Relaxed structures from a DFT study of interstitial O at the P core of the Lomer edge dislocation in GaP (F-43m)

They can include metastable forms and reference structures, such as a clean host or a free molecule. Learned potentials proposed many of the starting structures, and made any amorphous part.

The defect in the dipole's cell (Ga280OP280, charge -2), relaxed in r2SCAN:
561
Lattice="19.1433 -19.3605 -1.9294 19.1434 19.3605 1.9258 0 0 15.4207" pbc="T T T"
Ga 27.626 -0.978 -0.061
Ga 31.074 -0.978 -0.062
Ga 19.184 -17.292 -0.01
P 21.201 -15.915 -0.002
P 17.406 -15.83 0.006
Ga 19.665 -11.766 -0.002
Ga 23.497 -11.806 -0.002
Ga 15.909 -11.678 -0.006
Ga 12.144 -11.521 -0.007
P 25.491 -10.463 -0.001
P 21.598 -10.386 -0.002
P 10.207 -10.263 -0.004
P 14.074 -10.27 -0.004
P 17.82 -10.34 -0.004
Ga 8.295 -6.421 -0.003
Ga 12.119 -6.42 -0.003
Ga 15.871 -6.315 -0.003
Ga 19.595 -6.222 -0.003
Ga 23.456 -6.209 -0.003
Ga 27.386 -6.166 0.005
Ga 31.314 -6.166 0.005
P 10.207 -5.165 -0.003
P 6.46 -5.029 -0.002
P 13.954 -5.029 -0.003
P 17.654 -4.844 -0.004
P 21.466 -4.829 -0.005
P 25.355 -4.784 -0.012
P 29.35 -4.769 0.026
P 33.345 -4.784 -0.012
Ga 8.997 -1.195 -0.002
Ga 11.416 -1.195 -0.002
Ga 5.334 -0.792 -0.001
Ga 15.079 -0.791 -0.002
Ga 1.485 -0.705 -0.001
Ga 18.928 -0.705 -0.003
Ga 22.86 -0.594 -0.005
Ga 35.841 -0.593 -0.006
P 18.785 -18.645 1.916
Ga 21.403 -14.552 1.925
Ga 17.602 -14.494 1.929
P 23.411 -13.203 1.927
P 19.557 -13.128 1.93
P 15.839 -12.996 1.926
Ga 10.207 -8.973 1.923
Ga 14.066 -8.976 1.923
Ga 17.824 -9.001 1.924
Ga 21.602 -8.997 1.925
Ga 25.482 -9.038 1.934
P 8.273 -7.71 1.925
P 12.14 -7.71 1.924
P 15.944 -7.631 1.924
P 19.689 -7.594 1.924
P 23.53 -7.618 1.925
P 27.406 -7.592 1.941
Ga 10.207 -3.885 1.925
Ga 6.575 -3.72 1.925
Ga 13.838 -3.72 1.925
Ga 17.467 -3.484 1.923
Ga 21.298 -3.441 1.916
Ga 25.223 -3.376 1.911
Ga 33.478 -3.376 1.91
P 8.451 -2.433 1.925
P 11.963 -2.433 1.926
P 4.919 -2.131 1.925
P 15.494 -2.131 1.924
P 19.282 -2.064 1.92
P 23.149 -2.021 1.904
P 35.551 -2.021 1.903
Ga 7.865 1.831 1.927
Ga 12.549 1.831 1.927
Ga 3.896 2.015 1.927
Ga 16.517 2.015 1.925
Ga 20.373 2.068 1.918
Ga 24.105 2.137 1.857
Ga 34.596 2.138 1.855
Ga 27.671 2.548 1.921
Ga 31.03 2.548 1.921
P 10.207 2.983 1.928
P 5.999 3.33 1.927
P 14.414 3.33 1.927
P 18.356 3.446 1.926
P 22.151 3.53 1.934
P 25.734 3.762 1.927
P 32.967 3.763 1.926
P 29.35 4.081 1.916
Ga 8.27 7.415 1.929
Ga 12.144 7.415 1.929
Ga 16.06 7.554 1.927
Ga 19.893 7.594 1.926
Ga 23.648 7.682 1.921
Ga 27.414 7.839 1.92
P 10.207 8.876 1.93
P 14.065 8.898 1.928
P 17.959 8.974 1.926
P 21.737 9.021 1.924
P 25.482 9.091 1.922
Ga 23.686 13.045 1.923
Ga 19.962 13.138 1.925
Ga 16.102 13.152 1.926
P 18.091 14.531 1.923
P 21.902 14.516 1.923
Ga 29.35 -3.333 1.962
P 27.201 -2.031 1.996
P 31.499 -2.031 1.995
Ga 19.164 -17.305 3.846
P 17.364 -15.867 3.846
Ga 12.142 -11.52 3.849
Ga 19.597 -6.219 3.849
P 21.471 -4.826 3.846
P 25.354 -4.782 3.848
P 33.346 -4.782 3.847
Ga 1.462 -0.713 3.849
Ga 18.952 -0.713 3.847
Ga 22.848 -0.671 3.838
Ga 35.852 -0.671 3.836
Ga 26.778 -0.589 3.837
Ga 31.923 -0.589 3.836
P 20.772 0.715 3.844
P 24.652 0.803 3.816
P 34.049 0.804 3.814
P 28.229 1.279 3.85
P 30.472 1.28 3.85
Ga 25.656 5.083 3.844
Ga 33.045 5.084 3.843
Ga 29.35 5.343 3.835
P 27.42 6.559 3.848
P 31.28 6.56 3.848
Ga 25.491 10.384 3.85
Ga 18.259 15.92 3.844
P 20.274 17.296 3.847
P 21.183 -15.922 3.85
Ga 19.663 -11.767 3.855
Ga 23.493 -11.81 3.856
Ga 15.907 -11.675 3.852
P 25.489 -10.468 3.861
P 21.597 -10.387 3.854
P 10.207 -10.261 3.852
P 14.073 -10.268 3.851
P 17.82 -10.339 3.853
Ga 8.294 -6.42 3.852
Ga 12.119 -6.419 3.851
Ga 15.872 -6.314 3.851
Ga 23.454 -6.21 3.852
Ga 27.375 -6.154 3.873
Ga 31.325 -6.154 3.873
P 10.207 -5.165 3.852
P 6.459 -5.028 3.853
P 13.954 -5.028 3.852
P 17.656 -4.843 3.851
P 29.35 -4.733 3.904
Ga 8.996 -1.193 3.853
Ga 11.418 -1.193 3.853
Ga 5.322 -0.793 3.853
Ga 15.091 -0.792 3.852
P 7.426 0.512 3.853
P 12.987 0.512 3.853
P 3.52 0.665 3.852
P 16.893 0.665 3.85
Ga 10.207 4.45 3.857
Ga 6.155 4.713 3.856
Ga 14.259 4.713 3.855
Ga 18.155 4.809 3.854
Ga 21.956 4.866 3.857
P 8.249 5.967 3.857
P 12.165 5.966 3.857
P 16.146 6.157 3.855
P 20 6.232 3.858
P 23.719 6.364 3.853
Ga 10.207 10.318 3.863
Ga 14.075 10.323 3.863
Ga 17.955 10.362 3.854
Ga 21.733 10.36 3.851
P 16.027 11.742 3.854
P 23.613 11.729 3.851
P 12.151 11.769 3.871
P 19.868 11.767 3.852
Ga 22.089 15.876 3.85
P 18.785 -18.648 5.778
Ga 21.395 -14.557 5.779
Ga 17.584 -14.512 5.774
P 23.405 -13.208 5.781
P 19.544 -13.14 5.776
P 15.834 -13 5.778
Ga 10.207 -8.971 5.779
Ga 14.065 -8.975 5.779
Ga 17.825 -8.997 5.778
Ga 21.602 -8.996 5.779
Ga 25.482 -9.036 5.789
P 8.273 -7.709 5.78
P 12.14 -7.709 5.779
P 15.944 -7.63 5.779
P 19.69 -7.591 5.777
P 23.531 -7.617 5.78
P 27.41 -7.585 5.798
Ga 10.207 -3.885 5.78
Ga 6.575 -3.719 5.78
Ga 13.839 -3.719 5.78
Ga 17.468 -3.485 5.778
Ga 21.292 -3.452 5.775
Ga 25.227 -3.382 5.775
Ga 33.473 -3.382 5.774
Ga 29.35 -3.253 5.791
P 8.451 -2.432 5.78
P 11.963 -2.433 5.78
P 4.917 -2.132 5.78
P 15.496 -2.131 5.779
P 19.286 -2.066 5.777
P 23.148 -2.033 5.774
P 35.552 -2.033 5.773
P 27.15 -1.936 5.774
P 31.55 -1.936 5.773
Ga 7.858 1.829 5.781
Ga 12.555 1.829 5.781
Ga 3.883 2.01 5.78
Ga 16.531 2.011 5.779
Ga 20.394 2.055 5.773
Ga 24.178 2.105 5.759
Ga 34.523 2.106 5.757
Ga 27.7 2.56 5.776
Ga 31.001 2.561 5.776
P 10.207 2.98 5.782
P 5.99 3.327 5.782
P 14.424 3.327 5.781
P 18.374 3.438 5.779
P 22.193 3.493 5.774
P 25.758 3.764 5.775
P 32.943 3.765 5.774
P 29.35 4.109 5.774
Ga 8.269 7.411 5.787
Ga 12.145 7.411 5.787
Ga 16.064 7.55 5.785
Ga 19.894 7.593 5.783
Ga 23.65 7.685 5.779
Ga 27.415 7.84 5.775
P 10.207 8.871 5.79
P 14.068 8.892 5.79
P 17.96 8.973 5.783
P 21.737 9.022 5.78
P 25.484 9.092 5.778
Ga 23.685 13.046 5.778
Ga 16.103 13.15 5.781
Ga 19.959 13.141 5.777
P 18.086 14.535 5.774
P 21.9 14.517 5.778
Ga 19.168 -17.303 7.708
P 17.372 -15.861 7.703
P 21.186 -15.921 7.707
Ga 19.661 -11.769 7.7
Ga 23.493 -11.81 7.708
Ga 15.908 -11.675 7.705
Ga 12.142 -11.52 7.709
P 25.49 -10.467 7.713
P 21.595 -10.39 7.702
P 10.207 -10.261 7.706
P 14.073 -10.268 7.706
P 17.82 -10.339 7.704
Ga 8.294 -6.419 7.708
Ga 12.119 -6.419 7.707
Ga 15.872 -6.314 7.707
Ga 19.596 -6.222 7.706
Ga 23.454 -6.211 7.706
Ga 27.382 -6.134 7.72
Ga 31.319 -6.134 7.72
P 10.207 -5.165 7.708
P 6.459 -5.028 7.708
P 13.954 -5.028 7.707
P 17.657 -4.843 7.706
P 21.47 -4.828 7.706
P 25.355 -4.777 7.707
P 33.345 -4.777 7.707
P 29.35 -4.663 7.736
Ga 8.996 -1.193 7.708
Ga 11.418 -1.193 7.708
Ga 5.321 -0.793 7.708
Ga 15.091 -0.793 7.707
Ga 1.463 -0.716 7.708
Ga 18.95 -0.716 7.706
Ga 22.838 -0.674 7.705
Ga 35.863 -0.674 7.703
Ga 26.779 -0.592 7.702
Ga 31.921 -0.592 7.701
P 7.425 0.511 7.709
P 12.988 0.511 7.708
P 3.518 0.664 7.709
P 16.895 0.664 7.707
P 20.771 0.713 7.705
P 24.655 0.788 7.702
P 34.046 0.789 7.7
P 28.229 1.282 7.706
P 30.472 1.283 7.706
Ga 10.207 4.447 7.711
Ga 6.151 4.71 7.71
Ga 14.262 4.71 7.71
Ga 18.162 4.803 7.707
Ga 21.973 4.848 7.702
Ga 25.66 5.079 7.705
Ga 33.04 5.08 7.705
Ga 29.35 5.349 7.706
P 8.247 5.963 7.713
P 12.166 5.963 7.712
P 16.152 6.152 7.71
P 20.014 6.22 7.704
P 23.724 6.36 7.705
P 27.419 6.561 7.705
P 31.281 6.562 7.704
Ga 10.207 10.318 7.718
Ga 14.075 10.325 7.718
Ga 17.955 10.364 7.707
Ga 21.732 10.363 7.705
Ga 25.491 10.385 7.706
P 16.026 11.744 7.708
P 23.613 11.731 7.706
P 12.147 11.775 7.728
P 19.866 11.77 7.705
Ga 18.264 15.908 7.704
Ga 22.088 15.876 7.706
P 20.271 17.295 7.704
P 18.797 -18.642 9.639
Ga 21.402 -14.553 9.633
Ga 17.603 -14.492 9.625
P 23.41 -13.205 9.635
P 19.558 -13.128 9.627
P 15.838 -12.996 9.63
Ga 10.207 -8.973 9.635
Ga 14.066 -8.977 9.634
Ga 17.824 -9.001 9.633
Ga 21.599 -9.002 9.63
Ga 25.488 -9.028 9.638
Ga 29.35 -9.032 9.64
P 8.273 -7.71 9.635
P 12.14 -7.71 9.634
P 15.944 -7.631 9.633
P 19.689 -7.593 9.633
P 23.526 -7.623 9.629
P 27.414 -7.569 9.648
Ga 10.207 -3.885 9.636
Ga 6.576 -3.719 9.635
Ga 13.838 -3.719 9.635
Ga 17.466 -3.485 9.635
Ga 21.288 -3.453 9.637
Ga 25.221 -3.379 9.639
Ga 33.479 -3.379 9.639
P 8.451 -2.432 9.635
P 11.962 -2.433 9.636
P 4.919 -2.131 9.637
P 15.495 -2.131 9.635
P 19.282 -2.065 9.636
P 23.141 -2.032 9.636
P 35.559 -2.032 9.635
P 27.139 -1.93 9.63
P 31.561 -1.93 9.63
Ga 7.859 1.829 9.637
Ga 12.554 1.829 9.636
Ga 3.886 2.011 9.637
Ga 16.528 2.011 9.635
Ga 20.389 2.057 9.636
Ga 24.165 2.116 9.639
Ga 34.536 2.117 9.637
Ga 27.701 2.556 9.642
Ga 31.001 2.557 9.642
P 10.207 2.98 9.637
P 5.991 3.327 9.637
P 14.422 3.326 9.637
P 18.371 3.439 9.635
P 22.186 3.499 9.631
P 25.758 3.762 9.634
P 32.943 3.763 9.633
P 29.351 4.106 9.637
Ga 8.269 7.411 9.64
Ga 12.144 7.411 9.64
Ga 16.064 7.55 9.637
Ga 19.896 7.591 9.628
Ga 23.65 7.685 9.632
Ga 27.415 7.84 9.635
P 10.207 8.874 9.645
P 14.067 8.893 9.642
P 17.962 8.97 9.63
P 21.737 9.022 9.631
P 25.484 9.092 9.633
Ga 23.685 13.047 9.633
Ga 16.103 13.149 9.635
Ga 19.961 13.138 9.634
P 18.087 14.533 9.634
P 21.9 14.517 9.634
Ga 29.35 -3.254 9.69
P 17.409 -15.828 11.549
Ga 26.717 -0.569 11.546
Ga 31.983 -0.569 11.546
Ga 19.186 -17.292 11.568
P 21.202 -15.915 11.561
Ga 19.665 -11.767 11.559
Ga 23.496 -11.807 11.561
Ga 15.909 -11.678 11.562
Ga 12.144 -11.521 11.563
P 25.491 -10.464 11.562
P 21.598 -10.386 11.56
P 10.207 -10.263 11.562
P 14.075 -10.27 11.562
P 17.82 -10.34 11.561
Ga 8.295 -6.421 11.562
Ga 12.119 -6.421 11.562
Ga 15.87 -6.316 11.561
Ga 19.593 -6.222 11.561
Ga 23.446 -6.218 11.554
Ga 27.401 -6.11 11.572
Ga 31.3 -6.11 11.571
P 10.207 -5.166 11.562
P 6.46 -5.029 11.562
P 13.953 -5.029 11.562
P 17.653 -4.844 11.562
P 21.464 -4.828 11.565
P 25.336 -4.79 11.558
P 33.364 -4.79 11.558
P 29.35 -4.648 11.637
Ga 8.996 -1.193 11.563
Ga 11.417 -1.194 11.563
Ga 5.327 -0.792 11.564
Ga 15.086 -0.792 11.563
Ga 1.472 -0.712 11.565
Ga 18.942 -0.712 11.564
Ga 22.828 -0.667 11.568
Ga 35.873 -0.666 11.566
P 7.429 0.513 11.565
P 12.984 0.513 11.564
P 3.526 0.666 11.565
P 16.887 0.667 11.564
P 20.76 0.719 11.566
P 24.621 0.82 11.579
P 34.08 0.821 11.578
P 28.226 1.266 11.563
P 30.475 1.267 11.563
Ga 10.207 4.449 11.565
Ga 6.155 4.712 11.564
Ga 14.259 4.712 11.564
Ga 18.155 4.808 11.562
Ga 21.954 4.868 11.553
Ga 25.656 5.082 11.564
Ga 33.045 5.083 11.564
Ga 29.35 5.341 11.574
P 8.249 5.965 11.566
P 12.165 5.964 11.566
P 16.147 6.155 11.563
P 20 6.233 11.555
P 23.719 6.364 11.557
P 27.421 6.558 11.562
P 31.28 6.559 11.561
Ga 14.07 10.333 11.566
Ga 17.958 10.358 11.558
Ga 21.733 10.36 11.56
Ga 25.491 10.384 11.561
P 16.031 11.737 11.558
P 23.613 11.729 11.56
P 12.143 11.791 11.577
P 19.868 11.767 11.561
Ga 18.269 15.908 11.565
Ga 22.091 15.875 11.562
P 20.274 17.295 11.563
P 27.051 -2.022 13.357
P 31.65 -2.022 13.357
P 18.82 -18.638 13.489
Ga 17.607 -14.492 13.489
Ga 21.407 -14.55 13.49
P 23.414 -13.201 13.49
P 19.561 -13.125 13.489
P 15.837 -13.001 13.488
Ga 10.207 -8.973 13.489
Ga 14.067 -8.977 13.489
Ga 17.825 -9.001 13.489
Ga 21.602 -8.998 13.489
Ga 25.486 -9.031 13.489
P 8.273 -7.711 13.49
P 12.14 -7.71 13.49
P 15.945 -7.631 13.489
P 19.689 -7.593 13.489
P 23.53 -7.617 13.489
P 27.41 -7.582 13.486
Ga 10.207 -3.886 13.49
Ga 6.579 -3.721 13.49
Ga 13.834 -3.721 13.49
Ga 17.455 -3.485 13.489
Ga 21.267 -3.443 13.493
Ga 25.142 -3.38 13.48
Ga 33.559 -3.38 13.48
P 8.452 -2.433 13.49
P 11.961 -2.433 13.491
P 4.926 -2.131 13.492
P 15.487 -2.13 13.491
P 19.264 -2.063 13.492
P 23.101 -2.018 13.503
P 35.599 -2.017 13.502
Ga 7.865 1.831 13.492
Ga 12.548 1.831 13.492
Ga 3.898 2.015 13.492
Ga 16.516 2.015 13.491
Ga 20.372 2.068 13.496
Ga 24.101 2.142 13.55
Ga 34.6 2.142 13.548
Ga 27.673 2.544 13.487
Ga 31.028 2.545 13.487
P 10.207 2.982 13.493
P 6 3.33 13.492
P 14.414 3.329 13.492
P 18.355 3.446 13.49
P 22.148 3.532 13.477
P 25.736 3.761 13.482
P 32.965 3.761 13.481
P 29.35 4.079 13.493
Ga 8.27 7.414 13.493
Ga 12.143 7.414 13.492
Ga 16.061 7.553 13.49
Ga 19.893 7.594 13.487
Ga 23.648 7.682 13.489
Ga 27.414 7.839 13.49
P 10.207 8.876 13.494
P 14.066 8.896 13.491
P 17.959 8.973 13.489
P 21.737 9.021 13.488
P 25.482 9.09 13.488
Ga 23.687 13.045 13.488
Ga 16.111 13.142 13.483
Ga 19.964 13.138 13.489
P 18.093 14.533 13.493
P 21.904 14.516 13.489
Ga 29.351 -3.117 13.657
O 29.35 -1.721 15.107
P 7.434 0.514 15.42
P 12.979 0.514 15.419
P 3.539 0.669 15.42
P 16.875 0.669 15.418
P 20.737 0.722 15.417
P 24.64 0.857 15.412
P 34.061 0.858 15.411
P 28.225 1.29 15.418
P 30.476 1.291 15.418
Ga 10.207 4.451 15.421
Ga 6.157 4.715 15.42
Ga 14.256 4.714 15.42
Ga 18.151 4.811 15.418
Ga 21.951 4.868 15.416
Ga 25.659 5.075 15.414
Ga 33.042 5.076 15.413
Ga 29.351 5.337 15.414
P 8.25 5.968 15.422
P 12.163 5.968 15.421
P 16.143 6.159 15.419
P 19.997 6.235 15.417
P 23.72 6.359 15.415
P 27.421 6.556 15.415
P 31.28 6.556 15.414
Ga 10.207 10.324 15.421
Ga 14.072 10.33 15.417
Ga 17.955 10.362 15.418
Ga 21.732 10.36 15.416
Ga 25.49 10.383 15.416
P 16.027 11.743 15.418
P 23.612 11.729 15.416
P 12.147 11.778 15.415
P 19.868 11.767 15.417
Ga 18.29 15.918 15.421
Ga 22.101 15.875 15.417
P 20.293 17.298 15.42
